Relaxed structures: Pnma PdSi(111) on P-3m1 Ag2F(01-11)

3 cells of PdSi(111) on 7 of Ag2F(01-11), with [1-10] along [1-213]; the film is strained by −0.2% and −2.5% in the plane and +1.2% along its normal. The learned potential PET-MAD placed the film on the substrate, for up to three pairs of terminations. DFT then relaxed up to 6 Å on each side of the interface, with the rest of the substrate held and the rest of the film rigid, and the same atoms of each slab alone.

The interface (70 Ag, 35 F, 60 Pd and 60 Si atoms), relaxed in r2SCAN+rVV10:
225
Lattice="-1.4849 6.2661 0 -19.3038 -6.2661 0 0 0 38.4" pbc="T T F"
F -19.299 -2.117 7.327
F -16.33 -2.117 7.327
F -13.36 -2.117 7.327
F -10.39 -2.117 7.327
F -7.42 -2.117 7.327
F -5.935 4.149 7.327
F -2.966 4.149 7.327
Ag -17.819 -0.182 7.475
Ag -14.849 -0.182 7.475
Ag -11.879 -0.182 7.475
Ag -8.909 -0.182 7.475
Ag -5.939 -0.182 7.475
Ag -2.97 -0.182 7.475
Ag -1.485 6.084 7.475
Ag -17.825 -4.035 7.551
Ag -14.855 -4.035 7.551
Ag -13.37 2.232 7.551
Ag -10.4 2.231 7.551
Ag -7.431 2.232 7.551
Ag -4.461 2.232 7.551
Ag -1.491 2.232 7.551
Ag -19.303 -1.163 9.788
Ag -16.334 -1.163 9.788
Ag -13.364 -1.163 9.788
Ag -10.394 -1.163 9.788
Ag -7.424 -1.163 9.788
Ag -4.454 -1.163 9.788
Ag -2.969 5.103 9.788
Ag -19.31 -5.028 9.909
Ag -16.34 -5.028 9.909
F -17.814 -3.062 9.875
F -14.844 -3.062 9.875
F -11.874 -3.062 9.875
Ag -14.855 1.238 9.909
Ag -11.885 1.238 9.909
Ag -8.915 1.238 9.909
Ag -5.946 1.238 9.909
Ag -2.976 1.238 9.909
F -10.389 3.204 9.875
F -7.42 3.204 9.875
F -4.45 3.204 9.875
F -1.48 3.204 9.875
Ag -17.819 -2.204 12.137
Ag -14.849 -2.204 12.137
Ag -11.879 -2.204 12.137
Ag -8.909 -2.204 12.137
Ag -7.424 4.062 12.137
Ag -4.455 4.062 12.137
Ag -1.485 4.062 12.137
F -19.304 -4.155 12.199
F -16.334 -4.155 12.199
F -13.364 -4.155 12.199
F -11.879 2.111 12.199
F -8.909 2.111 12.199
F -5.94 2.111 12.199
F -2.97 2.111 12.199
Ag -19.304 0.161 12.261
Ag -16.334 0.161 12.261
Ag -13.364 0.161 12.261
Ag -10.394 0.161 12.261
Ag -7.424 0.161 12.261
Ag -4.455 0.161 12.261
Ag -1.485 0.161 12.261
Ag -10.392 -3.258 14.428
Ag -16.359 -3.189 14.42
Ag -5.913 3.049 14.431
Ag -13.376 -3.256 14.483
Ag -19.32 -3.243 14.485
Ag -2.927 -0.807 14.517
F -1.488 1.186 14.499
Ag -8.872 3.021 14.487
Ag -2.935 3.069 14.52
Ag -1.49 5.477 14.537
Ag -14.834 -0.881 14.592
Ag -11.892 -0.908 14.601
Ag -8.882 -0.888 14.588
Ag -5.937 -0.869 14.601
Ag -17.885 -0.848 14.569
F -4.582 1.103 14.59
F -17.683 -5.12 14.678
F -16.29 1.016 14.755
F -10.424 1.029 14.775
F -13.346 1.014 14.921
F -7.472 1.032 14.889
F -19.3 -6.044 16.717
F -3.031 0.168 16.667
Ag -15.094 -4.119 16.78
Ag -10.324 -1.875 16.786
Ag -16.444 -1.766 16.79
Ag -10.338 2.082 16.845
Ag -5.759 4.443 16.802
Ag -19.474 -1.861 16.85
Ag -13.479 -1.895 16.91
Ag -7.402 -1.859 16.917
Ag -13.37 2.149 16.929
Ag -7.184 2.236 16.919
Ag -4.257 2.172 16.861
Ag -17.962 -4.056 16.987
Ag -2.92 4.555 16.99
Ag -1.482 1.991 17.225
F -15.101 0.345 17.578
F -8.482 0.352 17.606
F -11.851 0.157 17.655
F -5.445 0.206 17.683
F -18.375 0.186 17.784
Si -11.932 -3.063 19.215
Si -11.928 -0.459 19.219
Si -5.133 -0.4 19.214
Si -2.994 2.653 19.231
Si -15.159 -3.652 19.294
Si -18.797 -3.045 19.341
Si -18.776 -0.466 19.278
Si -15.43 0.417 19.267
Si -8.61 0.454 19.316
Si -9.797 2.664 19.267
Si -6.585 3.251 19.283
Si -1.651 0.448 19.383
Pd -4.458 4.618 19.396
Pd -16.685 -1.726 19.532
Pd -9.845 -1.706 19.501
Pd -1.584 4.63 19.567
Pd -13.923 -1.649 19.7
Pd -7.092 -1.609 19.74
Pd -18.834 -5.268 20.516
Pd -13.44 1.024 20.51
Pd -6.581 1.056 20.544
Pd -3.712 0.763 20.802
Pd -17.473 0.707 20.928
Pd -10.596 0.725 20.867
Si -17.446 -1.726 21.748
Si -10.516 -1.692 21.747
Si -5.066 4.582 21.69
Pd -2.995 3.35 21.835
Pd -15.354 -2.943 21.876
Pd -9.938 3.34 21.883
Si -13.946 -0.906 22.044
Si -15.385 1.276 22.05
Si -1.581 1.251 21.96
Si -1.576 5.33 21.979
Si -7.026 -0.889 22.072
Si -8.52 1.295 22.063
Pd -19.491 -3.016 22.171
Pd -12.547 -2.982 22.195
Pd -7.117 3.298 22.183
Si -17.424 -4.287 22.395
Si -11.991 1.99 22.387
Si -5.071 2.002 22.385
Pd -18.811 -0.436 23.249
Pd -4.918 -0.417 23.24
Pd -11.86 -0.421 23.261
Pd -15.971 -0.649 23.517
Pd -9.04 -0.644 23.532
Pd -2.09 -0.638 23.508
Si -15.863 -3.076 24.283
Si -10.419 3.19 24.283
Si -3.489 3.19 24.283
Pd -13.804 -4.318 24.52
Pd -8.36 1.948 24.52
Pd -1.43 1.948 24.52
Si -19.333 -2.326 24.681
Si -12.404 -2.326 24.681
Si -13.87 -0.156 24.689
Si -6.941 -0.157 24.689
Si -6.959 3.94 24.681
Si -1.496 6.11 24.689
Pd -17.912 -4.433 24.855
Pd -12.467 1.833 24.855
Pd -5.537 1.833 24.855
Si -17.337 0.589 25.089
Si -10.407 0.589 25.089
Si -3.477 0.589 25.089
Pd -17.219 -1.83 25.854
Pd -10.29 -1.83 25.854
Pd -4.845 4.436 25.854
Pd -14.408 -2.042 26.154
Pd -7.479 -2.042 26.154
Pd -2.034 4.224 26.154
Si -14.336 -4.467 26.922
Si -8.892 1.799 26.922
Si -1.962 1.8 26.922
Pd -19.183 -5.692 27.156
Pd -13.738 0.574 27.156
Pd -6.809 0.575 27.156
Si -19.242 -1.496 27.289
Si -12.312 -1.496 27.289
Si -5.382 -1.496 27.289
Si -17.778 -3.704 27.355
Si -12.333 2.563 27.355
Si -5.404 2.563 27.355
Pd -17.843 0.474 27.476
Pd -10.914 0.474 27.476
Pd -3.984 0.474 27.476
Si -15.766 -0.78 27.698
Si -8.837 -0.78 27.698
Si -3.392 5.486 27.698
Pd -15.709 -3.191 28.475
Pd -10.264 3.075 28.475
Pd -3.334 3.075 28.475
Pd -19.837 -3.368 28.657
Pd -12.907 -3.368 28.657
Pd -7.462 2.898 28.657
Si -14.307 0.429 29.628
Si -7.377 0.429 29.628
Si -0.448 0.429 29.628
Pd -19.178 -0.839 29.675
Pd -12.249 -0.839 29.675
Pd -5.319 -0.839 29.675
Si -17.75 -2.82 29.924
Si -10.821 -2.82 29.924
Si -5.376 3.446 29.924
Si -16.336 -5.117 30.033
Pd -16.372 -0.859 29.984
Pd -9.442 -0.859 29.984
Si -10.892 1.149 30.033
Si -3.962 1.149 30.033
Pd -3.997 5.407 29.984
Si -14.252 -2.086 30.383
Si -7.323 -2.086 30.383
Si -1.878 4.18 30.383
Pd -14.291 -4.405 30.855
Pd -8.847 1.861 30.855
Pd -1.917 1.861 30.855
Pd -18.343 -4.679 31.144
Pd -12.899 1.587 31.144
Pd -5.969 1.587 31.144

The strained slab of Pnma PdSi(111) alone (60 Pd and 60 Si atoms), relaxed in r2SCAN+rVV10:
120
Lattice="-1.4849 6.2661 0 -19.3038 -6.2661 0 0 0 25.6" pbc="T T F"
Si -18.827 -0.434 6.755
Si -11.897 -0.434 6.755
Si -4.968 -0.434 6.755
Si -15.224 -3.563 7.018
Si -15.545 0.545 7.022
Si -8.615 0.545 7.022
Si -1.686 0.545 7.022
Si -9.78 2.703 7.018
Si -2.85 2.703 7.018
Pd -16.729 -1.623 7.081
Pd -9.8 -1.623 7.081
Pd -4.355 4.644 7.081
Pd -13.953 -1.578 7.305
Pd -7.023 -1.579 7.305
Pd -1.578 4.688 7.305
Si -18.83 -2.935 7.363
Si -11.9 -2.935 7.363
Si -6.456 3.331 7.363
Pd -18.853 -5.227 8.179
Pd -13.409 1.039 8.179
Pd -6.479 1.039 8.179
Pd -17.534 0.737 8.6
Pd -10.604 0.737 8.6
Pd -3.675 0.737 8.6
Si -17.455 -1.659 9.33
Si -10.525 -1.659 9.33
Si -5.08 4.608 9.33
Pd -15.354 -2.896 9.576
Si -15.412 1.279 9.643
Si -8.482 1.279 9.643
Si -1.553 1.279 9.643
Pd -9.909 3.371 9.576
Pd -2.979 3.371 9.576
Si -13.934 -0.902 9.658
Si -7.004 -0.902 9.658
Si -1.56 5.364 9.658
Pd -19.471 -3.004 9.925
Pd -12.542 -3.004 9.925
Pd -7.097 3.262 9.925
Si -17.415 -4.249 10.076
Si -11.97 2.018 10.076
Si -5.04 2.018 10.076
Pd -18.802 -0.398 10.926
Pd -11.872 -0.398 10.926
Pd -4.943 -0.398 10.926
Pd -15.966 -0.604 11.171
Pd -9.037 -0.605 11.171
Pd -2.107 -0.605 11.171
Si -15.881 -3.038 11.954
Si -10.436 3.228 11.954
Si -3.507 3.228 11.954
Pd -13.822 -4.28 12.191
Pd -8.378 1.986 12.191
Pd -1.448 1.986 12.191
Si -19.351 -2.288 12.352
Si -12.421 -2.288 12.352
Si -13.888 -0.118 12.36
Si -6.959 -0.118 12.36
Si -6.977 3.978 12.352
Si -1.514 6.148 12.36
Pd -17.93 -4.394 12.526
Pd -12.485 1.872 12.526
Pd -5.555 1.872 12.526
Si -17.354 0.628 12.76
Si -10.425 0.627 12.76
Si -3.495 0.627 12.76
Pd -17.237 -1.792 13.525
Pd -10.308 -1.792 13.525
Pd -4.863 4.474 13.525
Pd -14.426 -2.004 13.825
Pd -7.497 -2.004 13.825
Pd -2.052 4.263 13.825
Si -14.354 -4.428 14.593
Si -8.91 1.838 14.593
Si -1.98 1.838 14.593
Pd -19.201 -5.653 14.827
Pd -13.756 0.613 14.827
Pd -6.827 0.613 14.827
Si -17.796 -3.665 15.025
Si -19.259 -1.458 14.96
Si -12.33 -1.458 14.96
Si -5.4 -1.458 14.96
Si -12.351 2.601 15.025
Si -5.422 2.601 15.025
Pd -17.861 0.512 15.147
Pd -10.932 0.512 15.147
Pd -4.002 0.512 15.147
Si -15.784 -0.742 15.369
Si -8.855 -0.742 15.369
Si -3.41 5.524 15.369
Pd -15.726 -3.153 16.146
Pd -10.282 3.114 16.146
Pd -3.352 3.113 16.146
Pd -19.855 -3.329 16.328
Pd -12.925 -3.329 16.328
Pd -7.48 2.937 16.328
Pd -19.196 -0.801 17.346
Pd -12.267 -0.801 17.346
Pd -5.337 -0.801 17.346
Si -14.325 0.467 17.299
Si -7.395 0.467 17.299
Si -0.466 0.467 17.299
Si -17.768 -2.782 17.595
Si -10.838 -2.782 17.595
Si -5.394 3.485 17.595
Si -16.354 -5.079 17.704
Pd -16.39 -0.821 17.655
Pd -9.46 -0.821 17.655
Pd -2.53 -0.821 17.655
Si -10.909 1.187 17.704
Si -3.98 1.187 17.704
Si -14.27 -2.048 18.054
Si -7.341 -2.048 18.054
Si -1.896 4.218 18.054
Pd -14.309 -4.366 18.526
Pd -8.865 1.9 18.526
Pd -1.935 1.9 18.526
Pd -18.361 -4.641 18.815
Pd -12.916 1.625 18.815
Pd -5.987 1.625 18.815

The interface (70 Ag, 35 F, 60 Pd and 60 Si atoms), relaxed in r2SCAN+rVV10:
225
Lattice="-1.4849 6.2661 0 -19.3038 -6.2661 0 0 0 38.4" pbc="T T F"
F -19.299 -2.117 7.428
F -16.33 -2.117 7.428
F -13.36 -2.117 7.428
F -10.39 -2.117 7.428
F -7.42 -2.117 7.428
F -5.935 4.149 7.428
F -2.966 4.149 7.428
Ag -17.819 -0.182 7.575
Ag -14.849 -0.182 7.575
Ag -11.879 -0.182 7.575
Ag -8.909 -0.182 7.575
Ag -5.939 -0.182 7.575
Ag -2.97 -0.182 7.575
Ag -1.485 6.084 7.575
Ag -17.825 -4.035 7.652
Ag -14.855 -4.035 7.652
Ag -13.37 2.232 7.652
Ag -10.4 2.231 7.652
Ag -7.431 2.232 7.652
Ag -4.461 2.232 7.652
Ag -1.491 2.232 7.652
Ag -19.303 -1.163 9.888
Ag -16.334 -1.163 9.888
Ag -13.364 -1.163 9.888
Ag -10.394 -1.163 9.888
Ag -7.424 -1.163 9.888
Ag -4.454 -1.163 9.888
Ag -2.969 5.103 9.888
Ag -19.31 -5.028 10.01
Ag -16.34 -5.028 10.01
F -17.814 -3.062 9.976
F -14.844 -3.062 9.976
F -11.874 -3.062 9.976
Ag -14.855 1.238 10.01
Ag -11.885 1.238 10.01
Ag -8.915 1.238 10.01
Ag -5.946 1.238 10.01
Ag -2.976 1.238 10.01
F -10.389 3.204 9.976
F -7.42 3.204 9.976
F -4.45 3.204 9.976
F -1.48 3.204 9.976
Ag -17.819 -2.204 12.237
Ag -14.849 -2.204 12.237
Ag -11.879 -2.204 12.237
Ag -8.909 -2.204 12.237
Ag -7.424 4.062 12.237
Ag -4.455 4.062 12.237
Ag -1.485 4.062 12.237
F -19.304 -4.155 12.3
F -16.334 -4.155 12.3
F -13.364 -4.155 12.3
F -11.879 2.111 12.3
F -8.909 2.111 12.3
F -5.94 2.111 12.3
F -2.97 2.111 12.3
Ag -19.304 0.161 12.362
Ag -16.334 0.161 12.362
Ag -13.364 0.161 12.362
Ag -10.394 0.161 12.362
Ag -7.424 0.161 12.362
Ag -4.455 0.161 12.362
Ag -1.485 0.161 12.362
Ag -10.409 -3.29 14.494
F -17.852 -5.199 14.591
Ag -19.327 -3.293 14.642
Ag -16.36 -3.312 14.559
Ag -13.34 -3.271 14.614
Ag -2.969 -0.939 14.621
F -16.303 1.023 14.624
F -10.386 1.042 14.636
F -7.456 1.06 14.623
F -4.474 1.107 14.612
F -1.452 1.071 14.573
Ag -8.854 3.018 14.606
Ag -5.966 2.97 14.588
Ag -17.833 -0.949 14.687
Ag -14.853 -0.948 14.729
Ag -11.896 -0.905 14.701
Ag -8.897 -0.926 14.723
Ag -5.929 -0.875 14.688
F -13.382 1.057 14.678
Ag -2.943 2.982 14.659
Ag -1.493 5.358 14.721
F -2.861 0.018 16.647
F -18.031 0.106 16.743
Ag -14.823 -4.388 16.83
F -5.913 0.096 16.838
Ag -10.345 1.927 16.78
Ag -10.445 -2.087 16.918
F -0.126 -0.04 16.923
F -11.9 0.079 16.888
F -14.919 -0.076 16.992
F -8.738 0.013 16.977
Ag -4.475 1.947 16.965
Ag -6.01 4.331 17.02
Ag -17.967 -4.35 17.073
Ag -16.326 -2.105 17.056
Ag -13.425 1.844 17.122
Ag -1.499 1.937 17.079
Ag -13.338 -1.988 17.169
Ag -7.418 -1.959 17.157
Ag -19.332 -1.941 17.179
Ag -7.404 1.944 17.182
Ag -2.977 4.276 17.281
Pd -17.157 -0.102 18.847
Pd -10.292 -0.112 18.84
Pd -3.34 -0.095 18.896
Si -15.588 -3.956 19.183
Si -10.205 2.31 19.216
Si -3.262 2.292 19.206
Si -18.994 -4.914 19.606
Pd -17.727 -2.822 19.552
Pd -10.843 -2.814 19.603
Si -12.384 -0.731 19.65
Si -5.487 -0.728 19.558
Pd -5.387 3.445 19.612
Si -19.289 -0.733 19.652
Si -13.59 1.356 19.652
Si -6.679 1.357 19.669
Pd -8.187 3.514 19.808
Pd -1.235 3.494 19.785
Pd -13.622 -2.741 19.89
Si -15.652 -1.442 20.072
Si -8.745 -1.44 20.054
Si -3.269 4.811 20.063
Pd -15.656 0.969 20.887
Pd -8.755 0.982 20.896
Pd -1.759 0.964 20.874
Pd -17.001 -5.048 21.18
Pd -11.577 1.223 21.192
Pd -4.623 1.208 21.159
Si -17.133 -2.683 21.903
Si -10.204 -2.674 21.922
Si -4.756 3.579 21.921
Pd -19.202 -1.439 22.117
Pd -12.272 -1.427 22.146
Pd -5.34 -1.427 22.119
Si -19.101 -5.585 22.306
Si -13.702 -3.383 22.312
Si -13.672 0.681 22.312
Si -6.73 0.685 22.297
Si -8.248 2.897 22.289
Si -1.326 2.88 22.282
Pd -15.106 -1.287 22.531
Pd -8.173 -1.282 22.519
Pd -2.722 4.974 22.526
Si -17.174 -0.051 22.717
Si -10.24 -0.047 22.718
Si -3.302 -0.047 22.705
Pd -15.781 -3.895 23.523
Pd -10.327 2.371 23.516
Pd -3.403 2.368 23.52
Pd -18.621 -3.679 23.802
Pd -11.688 -3.682 23.808
Pd -6.247 2.588 23.81
Si -18.713 -1.253 24.57
Si -11.784 -1.253 24.57
Si -4.854 -1.253 24.57
Pd -20.772 -0.011 24.808
Pd -13.843 -0.011 24.808
Pd -6.913 -0.011 24.808
Si -13.777 -4.173 24.977
Si -15.243 -2.003 24.968
Si -8.314 -2.003 24.968
Si -8.332 2.094 24.977
Si -1.403 2.094 24.977
Si -2.869 4.263 24.968
Pd -16.665 0.104 25.142
Pd -9.735 0.104 25.142
Pd -2.806 0.104 25.142
Si -17.24 -4.918 25.377
Si -11.796 1.348 25.377
Si -4.866 1.348 25.377
Pd -17.332 -2.504 26.137
Pd -10.402 -2.504 26.137
Pd -4.958 3.762 26.137
Pd -20.159 -2.301 26.419
Pd -13.23 -2.301 26.419
Pd -7.785 3.965 26.419
Si -20.215 0.132 27.201
Si -13.286 0.132 27.201
Si -6.356 0.132 27.201
Pd -15.363 1.349 27.388
Pd -8.433 1.349 27.388
Pd -1.503 1.349 27.388
Si -15.303 -2.84 27.614
Si -16.763 -0.624 27.649
Si -9.833 -0.624 27.649
Si -2.903 -0.624 27.649
Si -9.858 3.426 27.614
Si -2.929 3.426 27.614
Pd -16.693 -4.799 27.769
Pd -11.248 1.467 27.769
Pd -4.319 1.467 27.769
Si -18.795 -3.569 27.996
Si -11.865 -3.569 27.996
Si -6.42 2.697 27.996
Pd -18.86 -1.181 28.666
Pd -11.93 -1.181 28.666
Pd -5.001 -1.18 28.666
Pd -14.743 -0.941 28.985
Pd -7.814 -0.941 28.985
Pd -2.369 5.325 28.985
Si -14.785 1.49 29.88
Si -7.856 1.49 29.88
Si -0.926 1.49 29.88
Pd -15.317 -3.485 30.039
Pd -9.873 2.781 30.039
Pd -2.943 2.781 30.039
Si -16.845 -1.386 30.227
Si -9.916 -1.386 30.227
Si -4.471 4.88 30.227
Pd -18.13 -3.464 30.255
Pd -11.201 -3.464 30.255
Pd -5.756 2.802 30.255
Si -17.994 0.733 30.387
Si -11.065 0.733 30.387
Si -4.135 0.733 30.387
Si -20.208 -2.243 30.637
Si -13.279 -2.243 30.637
Si -7.834 4.023 30.637
Pd -20.148 0.102 31.032
Pd -13.218 0.102 31.032
Pd -6.288 0.102 31.032

The strained slab of Pnma PdSi(111) alone (60 Pd and 60 Si atoms), relaxed in r2SCAN+rVV10:
120
Lattice="-1.4849 6.2661 0 -19.3038 -6.2661 0 0 0 25.6" pbc="T T F"
Pd -17.231 -0.054 6.713
Pd -10.301 -0.054 6.713
Pd -3.372 -0.054 6.713
Si -15.693 -3.971 7.077
Si -10.248 2.295 7.077
Si -3.319 2.295 7.077
Si -19.376 -0.75 7.307
Si -12.446 -0.75 7.307
Si -5.517 -0.75 7.306
Si -19.022 -4.87 7.504
Pd -17.786 -2.76 7.516
Pd -10.856 -2.76 7.516
Si -13.577 1.397 7.504
Si -6.648 1.396 7.504
Pd -5.412 3.506 7.516
Pd -13.653 -2.768 7.698
Pd -8.209 3.498 7.698
Pd -1.279 3.498 7.698
Si -15.667 -1.45 7.815
Si -8.737 -1.45 7.815
Si -3.292 4.816 7.815
Pd -15.669 0.959 8.745
Pd -8.739 0.959 8.745
Pd -1.81 0.959 8.745
Pd -17.024 -5.032 9.062
Pd -11.58 1.234 9.062
Pd -4.65 1.234 9.062
Si -17.106 -2.667 9.77
Si -10.177 -2.667 9.77
Si -4.732 3.599 9.77
Pd -19.189 -1.419 9.979
Pd -12.259 -1.419 9.979
Pd -5.33 -1.419 9.979
Si -19.117 -5.603 10.13
Si -13.675 -3.38 10.121
Si -13.672 0.663 10.13
Si -6.743 0.663 10.13
Si -8.23 2.887 10.121
Si -1.301 2.886 10.121
Pd -15.087 -1.308 10.35
Pd -8.158 -1.308 10.35
Pd -2.713 4.958 10.35
Si -17.158 -0.071 10.545
Si -10.228 -0.071 10.545
Si -3.299 -0.07 10.545
Pd -15.744 -3.907 11.366
Pd -10.299 2.359 11.366
Pd -3.37 2.359 11.366
Pd -18.585 -3.704 11.625
Pd -11.656 -3.704 11.625
Pd -6.211 2.563 11.625
Si -18.673 -1.276 12.398
Si -11.743 -1.276 12.398
Si -4.814 -1.276 12.398
Pd -20.732 -0.034 12.636
Pd -13.802 -0.034 12.636
Pd -6.873 -0.034 12.636
Si -13.736 -4.195 12.805
Si -15.203 -2.026 12.796
Si -8.273 -2.026 12.796
Si -8.292 2.071 12.805
Si -1.362 2.071 12.805
Si -2.829 4.24 12.796
Pd -16.625 0.081 12.97
Pd -9.695 0.081 12.97
Pd -2.765 0.081 12.97
Si -17.2 -4.941 13.205
Si -11.755 1.325 13.205
Si -4.826 1.325 13.205
Pd -17.291 -2.527 13.965
Pd -10.362 -2.527 13.965
Pd -4.917 3.739 13.965
Pd -20.119 -2.324 14.247
Pd -13.189 -2.324 14.247
Pd -7.744 3.942 14.247
Si -20.175 0.109 15.029
Si -13.245 0.109 15.029
Si -6.316 0.109 15.029
Pd -15.322 1.326 15.216
Pd -8.392 1.326 15.216
Pd -1.463 1.326 15.216
Si -15.263 -2.863 15.442
Si -9.818 3.403 15.442
Si -2.889 3.403 15.442
Si -16.722 -0.647 15.477
Si -9.793 -0.647 15.477
Si -2.863 -0.647 15.477
Pd -16.652 -4.822 15.597
Pd -11.208 1.444 15.597
Pd -4.278 1.444 15.597
Si -18.754 -3.592 15.824
Si -11.825 -3.592 15.824
Si -6.38 2.674 15.824
Pd -18.819 -1.204 16.494
Pd -11.89 -1.204 16.494
Pd -4.96 -1.203 16.494
Pd -14.703 -0.964 16.813
Pd -7.773 -0.964 16.813
Pd -2.329 5.302 16.813
Si -14.745 1.467 17.708
Si -7.815 1.467 17.708
Si -0.886 1.467 17.708
Pd -15.277 -3.508 17.867
Pd -9.832 2.758 17.867
Pd -2.903 2.758 17.867
Pd -18.09 -3.487 18.083
Pd -11.16 -3.487 18.083
Si -16.805 -1.409 18.055
Si -9.875 -1.409 18.055
Pd -5.716 2.779 18.083
Si -4.431 4.857 18.055
Si -17.954 0.71 18.215
Si -11.024 0.71 18.215
Si -4.095 0.71 18.215
Si -20.168 -2.266 18.465
Si -13.238 -2.266 18.465
Si -7.793 4 18.465
Pd -20.107 0.079 18.86
Pd -13.177 0.079 18.86
Pd -6.248 0.079 18.86
